Relaxed structures: C2/m TaAs2(100) on Ama2 Sr2GeSe4(010)

3 cells of TaAs2(100) on 1 of Sr2GeSe4(010), with [001] along [001]; the film is strained by +0.7% and −4.4% in the plane and +1.4% along its normal. The learned potential PET-MAD placed the film on the substrate, for up to three pairs of terminations. DFT then relaxed up to 6 Å on each side of the interface, with the rest of the substrate held and the rest of the film rigid, and the same atoms of each slab alone.

The interface (36 As, 8 Ge, 32 Se, 16 Sr and 18 Ta atoms), relaxed in r2SCAN+rVV10:
110
Lattice="7.4389 0 0 0 10.2944 0 0 0 46.08" pbc="T T F"
Sr 0.286 0.104 6.634
Se 1.189 7.544 6.709
Se 5.981 2.559 6.751
Se 2.924 4.494 8.249
Sr 3.903 7.481 8.15
Se 2.708 0.74 8.296
Ge 4.27 2.562 8.345
Ge 0.185 7.567 8.867
Se 6.202 9.454 8.968
Se 6.27 5.707 9.117
Sr 0.462 3.074 9.282
Se 5.234 2.413 10.513
Se 1.916 7.646 10.515
Sr 3.89 5.057 11.323
Sr 3.647 10.262 11.282
Se 1.979 2.574 12.018
Se 5.119 7.721 12.08
Sr 0.406 7.721 13.297
Se 6.375 0.625 13.582
Se 6.375 4.522 13.582
Ge 0.275 2.574 13.665
Ge 3.994 7.721 14.177
Se 2.655 5.773 14.261
Se 2.655 9.669 14.261
Sr 4.126 2.574 14.545
Se 1.399 2.574 15.762
Se 5.699 7.721 15.825
Sr 0.002 0 16.561
Sr 0.002 5.147 16.561
Se 5.699 2.574 17.298
Se 1.399 7.721 17.36
Sr 4.126 7.721 18.577
Se 2.655 0.625 18.861
Ge 3.994 2.574 18.945
Se 2.655 4.522 18.861
Se 6.375 5.773 19.541
Ge 0.275 7.721 19.457
Se 6.375 9.669 19.541
Sr 0.406 2.574 19.825
Se 5.119 2.574 21.042
Se 1.979 7.721 21.104
Sr 3.724 5.13 21.826
Sr 3.8 10.271 21.84
Se 1.914 2.535 22.593
Se 5.186 7.657 22.741
Se 6.172 0.557 23.945
Sr 0.457 8.194 23.876
Ge 0.077 2.453 24.128
Se 6.163 4.394 24.114
Se 2.624 5.905 24.682
Ge 4.099 7.759 24.846
Se 2.806 9.704 25.036
Sr 3.923 2.436 25.159
Se 1.074 2.234 26.256
Sr 0.425 5.139 26.55
Se 5.861 7.589 26.545
As 3.462 1.738 28.311
As 3.41 5.246 28.288
As 3.314 8.666 28.683
As 0.332 0.091 28.933
As 0.538 6.974 28.919
Ta 5.181 6.929 29.047
As 0.174 3.454 29.085
Ta 5.107 0.098 29.278
Ta 4.904 3.508 29.356
Ta 1.505 1.771 30.646
Ta 1.553 5.216 30.625
As 6.386 5.272 30.727
Ta 1.491 8.675 30.663
As 6.334 1.762 30.849
As 6.358 8.625 30.761
As 3.491 6.967 31.163
As 3.462 0.077 31.262
As 3.453 3.493 31.377
As 0.961 0.077 32.706
As 0.958 3.514 32.697
As 0.982 6.936 32.685
As 5.576 5.23 33.125
As 5.573 8.653 33.123
As 5.551 1.79 33.171
Ta 2.934 1.785 33.309
Ta 2.954 5.244 33.288
Ta 2.967 8.649 33.265
Ta 6.708 0.077 34.786
Ta 6.708 3.508 34.786
Ta 6.708 6.94 34.786
As 4.106 0.08 34.909
As 4.106 3.511 34.909
As 4.106 6.943 34.909
As 1.252 1.793 35.392
As 1.252 5.224 35.392
As 1.252 8.656 35.392
As 6.191 1.792 36.794
As 6.191 5.224 36.794
As 6.191 8.655 36.794
As 3.318 0.083 37.209
As 3.318 3.515 37.209
As 3.318 6.946 37.209
Ta 0.734 0.077 37.462
Ta 0.734 3.509 37.462
Ta 0.734 6.94 37.462
Ta 4.52 1.798 38.772
Ta 4.52 5.23 38.772
Ta 4.52 8.661 38.772
As 1.898 1.794 39.127
As 1.898 5.226 39.127
As 1.898 8.657 39.127
As 6.274 0.084 39.463
As 6.274 3.515 39.463
As 6.274 6.947 39.463

The strained slab of C2/m TaAs2(100) alone (36 As and 18 Ta atoms), relaxed in r2SCAN+rVV10:
54
Lattice="7.4389 0 0 0 10.2944 0 0 0 24" pbc="T T F"
As 3.466 1.837 6.294
As 3.466 5.268 6.293
As 3.466 8.7 6.292
As 0.311 0.121 6.89
As 0.311 3.553 6.89
As 0.31 6.984 6.89
Ta 5.039 0.121 7.267
Ta 5.04 3.552 7.267
Ta 5.039 6.984 7.267
Ta 1.537 1.837 8.593
Ta 1.537 5.268 8.593
Ta 1.537 8.7 8.593
As 6.394 1.837 8.764
As 6.394 5.268 8.764
As 6.394 8.7 8.764
As 3.459 0.121 9.264
As 3.459 3.553 9.264
As 3.459 6.984 9.265
As 0.967 0.121 10.649
As 0.967 3.553 10.648
As 0.967 6.984 10.649
As 5.575 1.836 11.119
As 5.575 5.267 11.119
As 5.575 8.699 11.119
Ta 2.953 1.837 11.263
Ta 2.953 5.269 11.263
Ta 2.953 8.7 11.263
Ta 6.719 0.119 12.759
Ta 6.719 3.551 12.759
Ta 6.719 6.982 12.759
As 4.117 0.123 12.883
As 4.117 3.554 12.883
As 4.117 6.985 12.883
As 1.263 1.836 13.366
As 1.263 5.267 13.366
As 1.263 8.699 13.366
As 6.201 1.835 14.768
As 6.201 5.267 14.768
As 6.201 8.698 14.768
As 3.329 0.126 15.182
As 3.329 3.558 15.182
As 3.329 6.989 15.182
Ta 0.745 0.12 15.435
Ta 0.745 3.552 15.435
Ta 0.745 6.983 15.435
Ta 4.53 1.841 16.745
Ta 4.53 5.273 16.745
Ta 4.53 8.704 16.745
As 1.908 1.837 17.1
As 1.908 5.269 17.1
As 1.908 8.7 17.1
As 6.285 0.127 17.436
As 6.285 3.558 17.436
As 6.285 6.99 17.436
